Relaxed structures from a DFT study of an O vacancy in amorphous In-Zn oxide (In:Zn = 1:1)

They can include metastable forms and reference structures, such as a clean host or a free molecule. Learned potentials proposed many of the starting structures, and made any amorphous part.

A periodic cell (In36O89Zn36, charge +2), relaxed in r2SCAN:
161
Lattice="12.7836 0 0 0 12.7836 0 0 0 12.7836" pbc="T T T"
O 2.042 3.776 0.154
O 8.243 5.282 0.155
In 10.391 5.559 0.312
Zn 3.846 4.498 0.398
In 7.578 7.245 0.389
Zn 8.603 0.847 0.547
Zn 0.887 2.225 0.476
O 9.754 7.677 0.531
In 4.4 12.328 0.542
O 10.728 1.031 0.617
Zn 5.417 9.27 0.641
Zn 5.832 2.531 0.685
O 12.28 6.343 0.721
Zn 1.551 10.336 0.745
O 7.84 2.626 1.094
O 2.911 6.382 1.138
In 11.686 8.331 1.221
O 10.864 10.403 1.22
Zn 10.71 2.835 1.34
In 1.038 5.125 1.526
In 8.712 10.357 1.453
O 7.175 8.974 1.567
In 11.91 12.373 1.615
O 12.543 3.415 1.664
Zn 4.911 6.627 1.74
O 5.09 4.079 1.798
O 2.838 11.399 1.785
O 8.639 12.386 1.932
O 0.779 0.897 1.987
In 7.726 4.449 2.097
O 4.267 8.574 2.096
O 0.698 9.171 2.106
O 4.02 1.344 2.238
O 9.983 4.465 2.2
O 5.67 11.572 2.17
O 6.762 6.402 2.448
In 2.361 7.887 2.788
In 2.445 0.249 3.135
O 2.043 3.921 3.172
In 4.298 10.404 3.229
O 0.868 6.445 3.255
In 5.771 0.445 3.43
In 3.971 3.194 3.432
Zn 6.776 8.203 3.418
In 0.314 2.56 3.532
O 11.142 8.245 3.518
Zn 12.338 9.836 3.622
O 11.633 11.685 3.627
O 8.762 10.169 3.716
In 9.412 12.223 3.783
O 11.025 1.93 3.865
O 8.136 4.039 4.123
In 10.224 3.848 4.304
O 2.738 9.411 4.296
O 5.578 2.284 4.359
O 3.47 6.766 4.403
O 4.042 12.25 4.42
In 11.906 6.543 4.452
O 5.601 9.355 4.567
O 7.386 12.564 4.616
O 1.481 1.268 4.722
Zn 9.616 8.693 4.678
O 12.461 4.32 4.804
Zn 7.099 10.572 4.845
In 1.818 5.363 4.903
Zn 8.013 5.914 4.872
O 7.869 7.817 5.072
O 10.053 5.838 5.18
Zn 6.897 3.181 5.386
Zn 4.69 5.706 5.432
O 3.444 4.162 5.515
Zn 4.063 8.386 5.543
Zn 1.895 10.54 5.488
O 0.006 9.975 5.605
Zn 10.97 1.323 5.739
O 9.921 12.434 5.75
O 6.461 5.109 5.777
Zn 11.714 11.559 5.751
O 0.462 6.693 6.068
Zn 4.214 12.712 6.297
O 10.38 3.04 6.432
O 7.572 10.599 6.745
O 2.374 11.878 6.673
In 7.957 12.739 6.716
Zn 12.136 3.915 6.776
O 10.016 8.435 6.753
Zn 0.646 8.484 6.778
O 12.214 0.293 6.92
In 1.437 0.997 6.861
O 7.527 2.208 6.942
O 4.909 7.151 7.015
Zn 10.072 6.386 7.094
In 7.84 8.594 7.187
O 2.562 8.972 7.214
O 5.89 12.735 7.246
O 3.547 1.518 7.383
O 0.943 3.022 7.446
In 3.069 3.644 7.6
O 2.412 5.666 7.812
In 6.319 5.663 7.77
Zn 5.774 1.888 7.857
O 8.273 6.588 7.933
O 11.393 5.304 8.049
O 5.175 3.896 8.096
In 9.219 2.647 8.155
Zn 2.494 10.731 8.213
O 9.325 0.542 8.291
Zn 10.822 8.908 8.408
Zn 6.035 11.117 8.436
In 3.366 7.432 8.466
Zn 11.343 0.441 8.64
In 0.525 6.077 8.631
O 12.602 8.208 8.599
O 6.717 9.186 8.93
O 1.376 0.673 9.112
O 4.141 11.442 9.07
O 11.207 2.34 9.388
Zn 0.599 2.514 9.498
In 3.517 0.849 9.569
O 8.789 4.012 9.671
O 5.446 1.654 9.781
O 2.967 3.047 9.76
O 6.314 5.851 9.829
Zn 8.337 6.067 9.944
O 1.485 10.629 9.9
O 7.272 11.866 9.897
O 9.984 9.557 9.956
In 10.985 4.383 10.083
O 0.331 4.485 10.076
O 1.819 7.083 10.122
Zn 9.043 12.727 10.133
In 5.016 3.912 10.22
O 4.205 8.364 10.166
Zn 6.029 7.73 10.342
In 7.921 9.967 10.519
O 11.078 12.466 10.48
In 0.737 8.793 10.554
O 10.145 6.154 10.823
In 3.601 10.423 10.851
Zn 6.53 0.585 10.986
Zn 2 4.268 11.034
In 0.963 12.512 10.986
O 7.865 7.917 11.163
Zn 10.108 8.008 11.285
O 8.482 1.303 11.412
O 3.713 5.236 11.358
Zn 11.127 1.593 11.483
O 0.331 1.688 11.494
O 3.061 12.55 11.499
In 8.219 3.415 11.747
O 11.898 8.851 11.822
In 10.961 10.774 11.793
O 6.151 3.602 11.852
In 3.338 7.248 11.876
O 10.434 3.574 12.078
O 2.305 9.141 12.137
O 5.14 10.638 12.192
O 8.869 10.851 12.158
O 5.42 7.378 12.647
O 0.147 11.502 12.646
O 5.896 0.781 12.765

A periodic cell (In36O89Zn36, charge +2), relaxed in r2SCAN:
161
Lattice="12.7836 0 0 0 12.7836 0 0 0 12.7836" pbc="T T T"
O 8.235 5.286 0.134
O 2.075 3.769 0.157
In 10.378 5.583 0.294
In 7.503 7.226 0.339
Zn 3.876 4.568 0.384
Zn 8.6 0.872 0.549
Zn 0.914 2.223 0.47
O 9.72 7.676 0.534
In 4.379 12.345 0.542
O 10.716 1.045 0.611
Zn 5.384 9.248 0.588
Zn 5.82 2.565 0.671
O 12.264 6.36 0.747
Zn 1.529 10.365 0.719
O 7.819 2.641 1.085
O 2.894 6.386 1.106
In 11.64 8.352 1.22
O 10.834 10.421 1.203
Zn 10.716 2.859 1.305
In 8.686 10.385 1.411
In 1.04 5.127 1.488
O 7.17 8.984 1.498
O 12.549 3.418 1.641
In 11.895 12.387 1.608
O 5.07 4.11 1.819
O 2.82 11.376 1.806
O 8.625 12.403 1.931
O 0.781 0.894 1.984
O 4.244 8.571 2.029
In 7.74 4.464 2.086
O 0.675 9.201 2.091
O 3.996 1.317 2.246
O 9.986 4.475 2.187
Zn 4.79 6.521 2.226
O 5.665 11.589 2.152
O 6.765 6.412 2.417
In 2.319 7.924 2.675
O 2.033 3.905 3.147
In 2.428 0.215 3.161
O 0.908 6.453 3.242
In 4.304 10.384 3.189
Zn 6.938 8.23 3.341
In 5.762 0.436 3.438
In 3.948 3.16 3.399
In 0.306 2.545 3.507
O 11.151 8.248 3.508
Zn 12.347 9.845 3.631
O 11.636 11.691 3.615
O 8.771 10.153 3.676
In 9.424 12.216 3.773
O 11.027 1.923 3.862
O 8.14 4.034 4.111
O 3.772 6.575 4.051
In 10.228 3.841 4.288
O 2.849 9.236 4.34
O 5.56 2.287 4.358
In 11.916 6.541 4.424
O 5.695 9.348 4.439
O 4.045 12.203 4.418
O 7.396 12.576 4.609
O 1.49 1.286 4.716
Zn 9.64 8.708 4.684
O 12.47 4.318 4.779
In 1.807 5.327 4.841
Zn 7.131 10.588 4.816
Zn 8.038 5.904 4.886
O 7.9 7.806 5.058
O 10.074 5.828 5.176
Zn 4.32 8.208 5.283
Zn 6.918 3.152 5.369
Zn 4.708 5.56 5.423
O 3.385 4.146 5.525
O 0.03 9.967 5.585
Zn 2.006 10.326 5.601
Zn 10.96 1.318 5.738
Zn 11.754 11.564 5.74
O 9.932 12.421 5.742
O 6.503 5.081 5.799
O 0.503 6.694 6.006
Zn 4.193 12.664 6.309
O 10.373 3.039 6.424
O 2.354 11.856 6.638
O 10.046 8.432 6.743
O 7.633 10.587 6.692
In 7.959 12.72 6.719
In 1.442 0.99 6.847
Zn 12.134 3.918 6.762
Zn 0.527 8.458 6.808
O 12.214 0.297 6.917
O 7.509 2.183 6.939
O 4.837 7.132 6.892
Zn 10.087 6.387 7.09
In 7.866 8.609 7.185
O 5.881 12.695 7.237
O 2.363 9.052 7.332
O 3.551 1.516 7.378
O 0.932 3.016 7.442
In 3.04 3.65 7.619
Zn 5.741 1.875 7.832
O 2.4 5.684 7.835
In 6.3 5.694 7.759
O 8.274 6.608 7.914
O 11.406 5.301 8.037
In 9.202 2.645 8.146
O 5.15 3.92 8.075
O 9.316 0.537 8.292
Zn 2.371 10.828 8.267
In 3.317 7.498 8.391
Zn 10.791 8.916 8.423
Zn 5.977 11.13 8.475
Zn 11.331 0.441 8.632
O 12.539 8.162 8.636
In 0.524 6.066 8.688
O 6.691 9.212 8.906
O 1.37 0.669 9.102
O 4.082 11.484 9.08
O 11.188 2.344 9.376
Zn 0.583 2.511 9.489
In 3.505 0.866 9.588
O 8.772 4.027 9.651
O 5.442 1.674 9.764
O 2.955 3.047 9.761
O 6.298 5.883 9.8
Zn 8.33 6.101 9.929
O 9.97 9.6 9.95
O 1.404 10.655 9.95
O 7.245 11.876 9.895
In 10.968 4.384 10.071
O 0.319 4.465 10.099
O 4.147 8.412 10.081
Zn 9.025 12.73 10.14
In 5.011 3.931 10.2
O 1.792 7.079 10.156
Zn 5.976 7.747 10.386
In 7.901 9.971 10.503
O 11.073 12.485 10.477
In 0.713 8.785 10.568
O 10.156 6.161 10.81
In 3.569 10.433 10.849
Zn 6.511 0.598 10.982
Zn 2.002 4.264 11.044
In 0.934 12.532 10.993
O 7.918 7.91 11.112
O 3.711 5.248 11.336
Zn 10.076 8.019 11.287
O 8.461 1.315 11.409
Zn 11.115 1.604 11.476
O 0.319 1.706 11.493
O 3.027 12.569 11.518
In 8.203 3.427 11.729
O 6.137 3.643 11.845
O 11.867 8.86 11.826
In 10.946 10.786 11.776
In 3.349 7.263 11.86
O 10.418 3.582 12.068
O 2.292 9.149 12.142
O 8.849 10.892 12.125
O 5.11 10.668 12.184
O 5.45 7.492 12.416
O 5.845 0.822 12.743
O 0.123 11.52 12.655

A periodic cell (In36O89Zn36, charge +2), relaxed in HSE06:
161
Lattice="12.7836 0 0 0 12.7836 0 0 0 12.7836" pbc="T T T"
O 8.242 5.297 0.125
O 2.045 3.788 0.155
In 10.375 5.592 0.277
In 7.501 7.228 0.317
Zn 3.833 4.591 0.391
Zn 0.907 2.224 0.483
O 9.729 7.674 0.521
Zn 8.615 0.894 0.578
O 10.726 1.059 0.619
Zn 5.847 2.601 0.645
Zn 5.389 9.249 0.594
In 4.367 12.353 0.565
O 12.252 6.358 0.741
Zn 1.527 10.364 0.726
O 7.834 2.67 1.084
O 2.886 6.398 1.094
In 11.648 8.345 1.207
O 10.854 10.405 1.196
Zn 10.736 2.879 1.306
In 8.717 10.363 1.391
In 1.026 5.134 1.479
O 7.191 8.982 1.473
In 11.882 12.389 1.605
O 12.561 3.425 1.661
O 5.043 4.102 1.792
O 2.805 11.386 1.824
O 8.682 12.371 1.914
O 0.763 0.887 1.998
O 4.235 8.576 2.034
In 7.787 4.487 2.081
O 0.679 9.181 2.085
O 9.998 4.497 2.184
Zn 4.798 6.532 2.23
O 5.634 11.607 2.176
O 3.958 1.301 2.28
O 6.777 6.41 2.391
In 2.324 7.919 2.676
In 2.405 0.21 3.177
O 2.042 3.893 3.15
O 0.919 6.442 3.219
In 4.289 10.384 3.191
Zn 6.959 8.237 3.322
In 3.948 3.151 3.361
In 5.716 0.426 3.477
In 0.311 2.547 3.515
O 11.16 8.233 3.503
Zn 12.344 9.838 3.623
O 11.616 11.684 3.599
O 8.766 10.125 3.655
In 9.395 12.171 3.775
O 11.042 1.972 3.867
O 3.788 6.566 4.04
O 8.155 4.051 4.105
O 5.551 2.301 4.332
In 10.238 3.863 4.289
O 2.848 9.234 4.337
In 11.936 6.542 4.414
O 5.694 9.343 4.415
O 4.019 12.19 4.438
O 7.376 12.563 4.6
O 1.456 1.263 4.724
Zn 9.645 8.687 4.677
O 12.484 4.328 4.782
In 1.802 5.316 4.815
Zn 7.128 10.571 4.816
Zn 8.037 5.904 4.905
O 7.904 7.805 5.057
O 10.096 5.835 5.167
Zn 4.33 8.194 5.257
Zn 6.917 3.156 5.351
Zn 4.688 5.546 5.441
O 3.349 4.162 5.555
O 0.031 9.973 5.578
Zn 2.007 10.316 5.615
Zn 10.95 1.336 5.727
Zn 11.77 11.592 5.712
O 9.923 12.45 5.715
O 6.495 5.078 5.804
O 0.536 6.706 5.956
Zn 4.175 12.649 6.338
O 10.372 3.055 6.434
O 7.71 10.578 6.66
O 2.337 11.856 6.657
In 7.953 12.709 6.704
Zn 12.143 3.93 6.768
Zn 0.539 8.443 6.799
O 10.057 8.421 6.753
O 12.206 0.306 6.914
In 1.435 0.989 6.857
O 7.495 2.174 6.927
O 4.814 7.119 6.891
Zn 10.095 6.38 7.086
In 7.896 8.616 7.184
O 5.888 12.664 7.238
O 2.361 9.054 7.346
O 3.544 1.516 7.388
O 0.935 3.006 7.452
In 3.027 3.657 7.635
Zn 5.731 1.86 7.835
In 6.286 5.7 7.751
O 2.383 5.691 7.9
O 8.264 6.606 7.888
O 11.431 5.316 8.047
In 9.187 2.639 8.126
O 5.134 3.933 8.084
O 9.293 0.545 8.285
Zn 2.364 10.827 8.285
In 3.31 7.5 8.386
Zn 10.827 8.907 8.421
Zn 5.968 11.148 8.528
Zn 11.308 0.44 8.628
O 12.572 8.154 8.642
In 0.525 6.069 8.754
O 6.718 9.229 8.89
O 1.374 0.665 9.116
O 4.069 11.484 9.106
O 11.188 2.337 9.386
Zn 0.566 2.502 9.493
In 3.494 0.874 9.597
O 8.791 4.01 9.635
O 5.425 1.657 9.759
O 2.962 3.051 9.764
O 6.301 5.891 9.778
Zn 8.329 6.1 9.907
O 9.986 9.581 9.939
O 7.245 11.864 9.938
O 1.398 10.657 9.97
In 10.962 4.373 10.063
O 0.304 4.455 10.118
O 4.136 8.411 10.067
Zn 9.011 12.743 10.143
In 5.011 3.936 10.194
O 1.778 7.078 10.214
Zn 5.973 7.75 10.376
In 7.939 9.96 10.479
O 11.046 12.473 10.477
In 0.728 8.792 10.585
O 10.156 6.153 10.793
In 3.563 10.44 10.866
Zn 6.501 0.617 11.008
Zn 2.009 4.266 11.04
In 0.951 12.534 11.008
O 7.913 7.913 11.102
O 3.725 5.248 11.335
Zn 10.082 8.012 11.284
O 8.454 1.316 11.427
Zn 11.121 1.588 11.475
O 0.32 1.689 11.504
O 3.024 12.579 11.524
In 8.229 3.428 11.722
O 6.18 3.625 11.789
O 11.877 8.866 11.819
In 10.96 10.781 11.773
In 3.354 7.267 11.854
O 10.418 3.596 12.066
O 2.305 9.156 12.142
O 8.878 10.841 12.116
O 5.067 10.681 12.217
O 5.449 7.504 12.405
O 0.116 11.529 12.655
O 5.804 0.845 12.759

A periodic cell (In36O89Zn36, charge +2), relaxed in r2SCAN:
161
Lattice="12.7836 0 0 0 12.7836 0 0 0 12.7836" pbc="T T T"
O 2.157 3.767 0.17
O 8.191 5.234 0.16
Zn 4.038 4.418 0.285
In 10.372 5.523 0.335
Zn 0.943 2.257 0.45
Zn 8.535 0.812 0.514
In 7.583 7.225 0.454
O 9.747 7.641 0.539
In 4.504 12.179 0.462
O 10.716 1.006 0.622
Zn 5.707 2.286 0.746
Zn 5.388 9.151 0.66
Zn 1.564 10.353 0.744
O 12.255 6.323 0.753
O 7.669 2.569 1.131
O 2.782 6.492 1.131
In 11.682 8.321 1.223
O 10.844 10.41 1.215
Zn 10.752 2.81 1.333
In 1.089 5.149 1.515
In 8.683 10.391 1.463
O 12.582 3.426 1.638
O 7.172 8.988 1.585
In 11.945 12.381 1.603
O 2.901 11.434 1.737
Zn 4.938 6.495 1.849
O 0.833 0.915 1.948
O 5.035 4.444 1.962
O 8.589 12.417 1.956
O 4.216 1.513 2.103
In 7.675 4.406 2.116
O 0.691 9.201 2.098
O 9.951 4.396 2.185
O 4.349 8.521 2.2
O 5.705 11.58 2.182
O 6.942 6.429 2.577
In 2.361 7.906 2.789
In 2.558 0.365 3.021
O 2.047 3.949 3.191
In 4.316 10.432 3.24
O 0.857 6.466 3.279
In 5.851 0.49 3.405
Zn 6.737 8.27 3.445
In 0.335 2.589 3.53
In 4.006 3.319 3.48
O 11.126 8.27 3.519
Zn 12.32 9.854 3.609
O 11.637 11.71 3.613
O 8.756 10.199 3.738
In 9.432 12.244 3.779
O 11.054 1.943 3.873
O 8.132 4.013 4.132
In 10.214 3.855 4.308
O 2.714 9.482 4.261
O 4.072 12.355 4.341
O 5.572 2.308 4.381
In 11.888 6.56 4.45
O 3.431 6.829 4.473
O 5.574 9.419 4.639
O 7.411 12.593 4.633
O 1.551 1.292 4.67
Zn 7.95 5.961 4.74
Zn 9.596 8.697 4.682
O 12.451 4.333 4.817
In 1.795 5.403 4.932
Zn 7.11 10.6 4.885
O 10.02 5.862 5.147
O 7.841 7.863 5.11
Zn 6.893 3.216 5.409
Zn 1.842 10.608 5.431
O 3.441 4.211 5.53
Zn 4.675 5.773 5.483
Zn 4.005 8.45 5.593
O 12.775 9.989 5.605
Zn 10.977 1.34 5.746
O 6.453 5.148 5.763
Zn 11.697 11.562 5.763
O 9.928 12.448 5.755
O 0.421 6.715 6.088
Zn 4.23 12.771 6.234
O 10.372 3.048 6.445
O 2.407 11.896 6.632
In 7.965 12.772 6.73
In 1.449 1.01 6.823
Zn 12.125 3.927 6.79
O 10 8.438 6.773
Zn 0.644 8.503 6.787
O 7.547 10.625 6.799
O 12.229 0.303 6.913
O 7.532 2.242 6.962
Zn 10.045 6.373 7.073
O 4.91 7.141 7.075
In 7.834 8.591 7.204
O 2.583 8.955 7.205
O 5.883 12.774 7.22
O 3.546 1.537 7.367
O 0.934 3.015 7.441
In 3.05 3.659 7.602
Zn 5.765 1.918 7.833
O 2.365 5.667 7.816
In 6.338 5.654 7.778
O 8.278 6.575 7.97
O 5.159 3.908 8.091
O 11.362 5.299 8.07
In 9.219 2.666 8.181
Zn 2.52 10.737 8.168
O 9.338 0.561 8.292
Zn 10.796 8.899 8.435
Zn 6.063 11.098 8.369
In 3.348 7.404 8.497
Zn 11.357 0.457 8.64
O 12.59 8.233 8.606
In 0.486 6.09 8.658
O 6.716 9.145 8.947
O 4.176 11.419 9.035
O 1.393 0.661 9.103
O 11.21 2.343 9.399
In 3.531 0.837 9.537
Zn 0.623 2.514 9.502
O 8.736 3.978 9.737
O 5.453 1.683 9.769
O 2.949 3.035 9.758
O 7.301 11.845 9.835
O 6.332 5.783 9.862
O 1.515 10.624 9.866
Zn 8.345 6.037 9.966
O 9.95 9.537 9.989
In 10.969 4.36 10.128
O 0.322 4.482 10.102
O 1.794 7.097 10.127
Zn 9.056 12.722 10.131
In 4.992 3.905 10.216
O 4.218 8.305 10.201
Zn 6.04 7.679 10.334
O 11.066 12.464 10.478
In 0.732 8.816 10.56
In 7.876 9.956 10.56
O 10.136 6.138 10.849
In 3.631 10.375 10.801
Zn 6.542 0.546 10.885
In 1.005 12.501 10.982
Zn 1.997 4.278 11.055
O 7.823 7.91 11.218
O 3.696 5.268 11.306
Zn 10.092 7.994 11.307
O 8.456 1.327 11.395
Zn 11.133 1.584 11.497
O 0.347 1.675 11.492
O 3.122 12.504 11.468
In 8.087 3.397 11.803
O 11.891 8.853 11.829
In 10.941 10.773 11.798
In 3.32 7.241 11.932
O 5.895 3.558 12.03
O 10.392 3.545 12.102
O 2.32 9.173 12.13
O 5.204 10.482 12.142
O 8.842 10.895 12.164
O 0.156 11.502 12.633
O 6.024 0.598 12.694
O 5.41 7.249 12.764

A periodic cell (In36O89Zn36, charge +2), relaxed in HSE06:
161
Lattice="12.7836 0 0 0 12.7836 0 0 0 12.7836" pbc="T T T"
O 8.252 5.298 0.145
O 2.018 3.796 0.161
In 10.385 5.579 0.301
Zn 3.808 4.542 0.407
In 7.56 7.246 0.351
Zn 0.891 2.228 0.5
O 9.752 7.679 0.518
Zn 8.621 0.883 0.584
O 10.738 1.054 0.632
Zn 5.418 9.28 0.644
In 4.377 12.354 0.581
Zn 5.86 2.587 0.651
O 12.261 6.353 0.73
Zn 1.547 10.339 0.758
O 7.855 2.667 1.091
O 2.897 6.396 1.114
In 11.682 8.336 1.224
O 10.877 10.395 1.221
Zn 10.732 2.865 1.34
In 8.74 10.357 1.431
In 1.022 5.137 1.512
O 7.204 8.984 1.521
In 11.898 12.388 1.626
O 12.555 3.429 1.685
O 5.058 4.069 1.771
Zn 4.904 6.665 1.771
O 2.815 11.404 1.828
O 8.695 12.372 1.928
O 0.766 0.897 2.014
In 7.777 4.48 2.095
O 4.234 8.604 2.083
O 0.705 9.16 2.115
O 9.997 4.495 2.201
O 5.639 11.602 2.198
O 3.967 1.315 2.286
O 6.782 6.405 2.416
In 2.361 7.883 2.773
In 2.412 0.231 3.182
O 2.048 3.912 3.169
O 0.881 6.439 3.233
In 4.283 10.408 3.233
In 3.96 3.175 3.379
Zn 6.88 8.211 3.369
In 5.724 0.44 3.481
In 0.32 2.566 3.542
O 11.161 8.233 3.518
Zn 12.355 9.834 3.635
O 11.626 11.682 3.618
O 8.775 10.148 3.686
In 9.401 12.19 3.791
O 11.041 1.972 3.877
O 8.156 4.052 4.12
O 5.568 2.311 4.33
In 10.238 3.864 4.307
O 3.558 6.665 4.273
In 11.928 6.539 4.44
O 2.813 9.326 4.352
O 5.663 9.348 4.479
O 4.025 12.227 4.454
O 7.379 12.569 4.61
O 1.451 1.262 4.74
Zn 9.639 8.687 4.675
O 12.475 4.328 4.803
Zn 7.123 10.573 4.828
In 1.824 5.357 4.858
Zn 8.029 5.91 4.905
O 7.898 7.812 5.069
O 10.083 5.838 5.181
Zn 6.91 3.172 5.367
Zn 4.675 5.601 5.433
Zn 4.239 8.261 5.369
O 3.382 4.147 5.553
O 0.017 9.975 5.606
Zn 1.963 10.387 5.619
Zn 10.963 1.341 5.739
Zn 11.756 11.592 5.729
O 9.923 12.46 5.732
O 6.47 5.099 5.792
O 0.5 6.7 6.011
Zn 4.186 12.674 6.347
O 10.378 3.055 6.448
O 7.681 10.59 6.686
O 2.349 11.874 6.691
In 7.956 12.721 6.71
Zn 12.147 3.933 6.779
O 10.046 8.425 6.768
Zn 0.568 8.453 6.813
O 12.21 0.306 6.929
In 1.436 0.997 6.874
O 7.505 2.19 6.939
O 4.848 7.149 6.971
Zn 10.087 6.381 7.098
In 7.89 8.616 7.181
O 2.407 9.038 7.347
O 5.895 12.686 7.255
O 3.546 1.52 7.406
O 0.94 3.011 7.468
In 3.045 3.655 7.63
In 6.286 5.693 7.755
Zn 5.75 1.871 7.858
O 2.396 5.683 7.887
O 8.257 6.601 7.899
In 9.199 2.641 8.138
O 5.151 3.925 8.103
O 11.421 5.316 8.061
O 9.301 0.549 8.294
Zn 2.405 10.809 8.292
In 3.321 7.486 8.436
Zn 10.829 8.906 8.429
Zn 5.996 11.152 8.522
Zn 11.32 0.443 8.645
In 0.53 6.072 8.72
O 12.58 8.165 8.653
O 6.744 9.231 8.901
O 1.38 0.668 9.136
O 4.097 11.465 9.123
O 11.199 2.338 9.405
Zn 0.575 2.506 9.505
In 3.5 0.871 9.603
O 8.802 4.004 9.649
O 5.428 1.649 9.778
O 2.97 3.053 9.773
O 6.312 5.888 9.794
Zn 8.331 6.069 9.911
O 7.263 11.866 9.949
O 9.987 9.554 9.965
O 1.428 10.655 9.977
In 10.972 4.381 10.076
O 0.311 4.477 10.114
O 4.192 8.381 10.139
In 5.013 3.93 10.212
O 1.813 7.096 10.177
Zn 9.028 12.748 10.15
Zn 6.027 7.773 10.277
In 7.952 9.975 10.511
O 11.056 12.462 10.489
In 0.74 8.797 10.585
O 10.132 6.158 10.797
In 3.579 10.442 10.889
Zn 6.516 0.619 11.019
Zn 2.006 4.265 11.042
In 0.967 12.532 11.028
O 7.838 7.943 11.147
Zn 10.115 8.008 11.292
O 8.472 1.314 11.437
O 3.724 5.24 11.355
Zn 11.131 1.588 11.489
O 0.329 1.688 11.517
O 3.044 12.574 11.534
In 8.246 3.425 11.739
O 6.198 3.604 11.789
O 11.902 8.866 11.833
In 10.977 10.78 11.802
In 3.354 7.256 11.86
O 10.433 3.601 12.077
O 2.317 9.149 12.146
O 5.091 10.669 12.233
O 8.897 10.838 12.151
O 5.406 7.392 12.663
O 0.136 11.522 12.674
O 5.838 0.823 12.781

A periodic cell (In36O89Zn36, charge +2), relaxed in r2SCAN:
161
Lattice="12.7836 0 0 0 12.7836 0 0 0 12.7836" pbc="T T T"
Zn 4.989 4.956 0.049
O 2.074 3.725 0.208
O 8.176 5.236 0.184
O 5.368 6.862 0.275
In 10.317 5.55 0.362
Zn 8.661 0.738 0.472
Zn 0.884 2.255 0.472
In 7.505 7.213 0.456
O 9.674 7.693 0.541
O 10.718 0.989 0.601
Zn 5.914 2.407 0.607
In 4.111 12.564 0.61
Zn 1.525 10.324 0.719
Zn 5.541 9.75 0.835
O 12.168 6.318 0.858
O 7.883 2.532 1.01
O 2.522 6.627 1.01
In 11.648 8.325 1.213
O 10.861 10.396 1.208
Zn 10.686 2.808 1.322
In 1.076 5.116 1.447
In 8.769 10.358 1.478
O 7.196 9.011 1.573
In 11.933 12.349 1.596
O 12.502 3.424 1.665
O 5.403 3.99 1.742
O 4.192 8.801 1.909
O 2.693 11.441 1.859
O 0.754 0.909 1.994
O 5.494 11.563 2.003
O 8.537 12.384 1.961
In 7.683 4.341 2.108
O 0.662 9.197 2.11
O 3.935 1.295 2.189
O 9.931 4.404 2.21
Zn 5.017 6.896 2.212
O 7.04 6.44 2.7
In 2.317 7.898 2.68
In 3.987 3.242 3.143
In 2.354 0.264 3.241
O 2.037 3.863 3.158
O 0.914 6.407 3.316
In 4.173 10.431 3.255
In 5.752 0.425 3.389
In 0.237 2.533 3.5
O 11.113 8.263 3.52
Zn 7.059 8.353 3.453
Zn 12.332 9.838 3.638
O 11.621 11.688 3.617
O 8.776 10.168 3.74
In 9.432 12.281 3.764
O 10.953 1.877 3.877
O 3.986 6.692 3.873
O 8.106 3.931 4.117
O 5.48 2.305 4.26
In 10.171 3.815 4.321
In 11.867 6.533 4.393
O 2.827 9.19 4.391
O 5.676 9.441 4.428
O 4.043 12.263 4.396
O 7.359 12.598 4.584
Zn 7.938 5.954 4.668
O 1.368 1.266 4.763
O 12.423 4.256 4.811
Zn 9.664 8.726 4.773
In 1.656 5.218 4.9
Zn 7.133 10.626 4.883
O 10.011 5.833 5.139
O 7.906 7.865 5.186
Zn 6.825 3.151 5.34
Zn 4.663 5.582 5.304
Zn 4.382 8.213 5.278
O 3.324 4.242 5.562
O 12.763 9.93 5.612
O 6.458 5.111 5.705
Zn 1.947 10.229 5.686
O 9.902 12.416 5.745
Zn 10.963 1.305 5.766
Zn 11.717 11.536 5.757
O 0.38 6.649 6.048
Zn 4.163 12.659 6.305
O 10.365 3.025 6.449
O 2.357 11.822 6.636
In 7.944 12.769 6.711
Zn 12.107 3.909 6.824
O 10.067 8.446 6.829
O 7.573 10.634 6.77
O 12.194 0.261 6.943
In 1.414 0.962 6.882
O 7.49 2.206 6.912
O 4.78 7.132 6.896
Zn 0.416 8.403 6.867
Zn 10.059 6.361 7.067
O 5.854 12.727 7.206
In 7.911 8.634 7.257
O 3.52 1.514 7.36
O 2.273 9.013 7.41
O 0.908 2.995 7.475
In 2.996 3.662 7.612
In 6.289 5.693 7.666
Zn 5.709 1.892 7.772
O 2.33 5.67 7.904
O 8.268 6.583 7.937
O 5.13 3.908 7.994
O 11.367 5.28 8.095
In 9.184 2.649 8.153
O 9.306 0.557 8.278
Zn 2.35 10.815 8.299
In 3.274 7.459 8.432
Zn 6.044 11.103 8.377
Zn 11.317 0.448 8.65
Zn 10.719 8.886 8.582
O 12.472 8.127 8.709
In 0.482 6.052 8.798
O 6.686 9.19 8.909
O 1.411 0.653 9.122
O 4.107 11.432 9.07
O 11.202 2.326 9.42
In 3.518 0.834 9.543
Zn 0.63 2.516 9.559
O 5.432 1.678 9.722
O 8.768 3.98 9.686
O 6.3 5.816 9.735
O 2.944 3.027 9.761
O 7.246 11.869 9.831
Zn 8.311 6.008 9.911
O 1.274 10.676 9.884
In 4.99 3.882 10.104
In 10.977 4.368 10.125
Zn 6.035 7.716 10.139
O 9.806 9.561 10.066
Zn 9.026 12.653 10.102
O 0.339 4.447 10.195
O 1.774 7.104 10.215
O 4.195 8.265 10.171
O 11.039 12.443 10.469
In 0.71 8.823 10.583
In 7.585 10.021 10.784
Zn 6.507 0.559 10.906
O 10.07 6.135 10.854
In 3.778 10.367 10.855
In 0.938 12.465 10.986
Zn 2.1 4.231 11.17
O 7.694 7.908 11.236
O 3.796 5.268 11.284
Zn 9.959 8.001 11.316
O 8.423 1.262 11.362
O 0.335 1.629 11.502
Zn 11.134 1.559 11.466
O 3.073 12.421 11.524
In 8.24 3.374 11.744
O 6.128 3.636 11.799
O 11.848 8.824 11.831
O 5.617 10.287 11.825
In 10.895 10.739 11.758
In 3.29 7.243 11.938
O 10.42 3.554 12.093
O 2.39 9.268 12.085
O 8.818 10.969 12.21
O 5.719 0.725 12.623
O 0.112 11.476 12.646
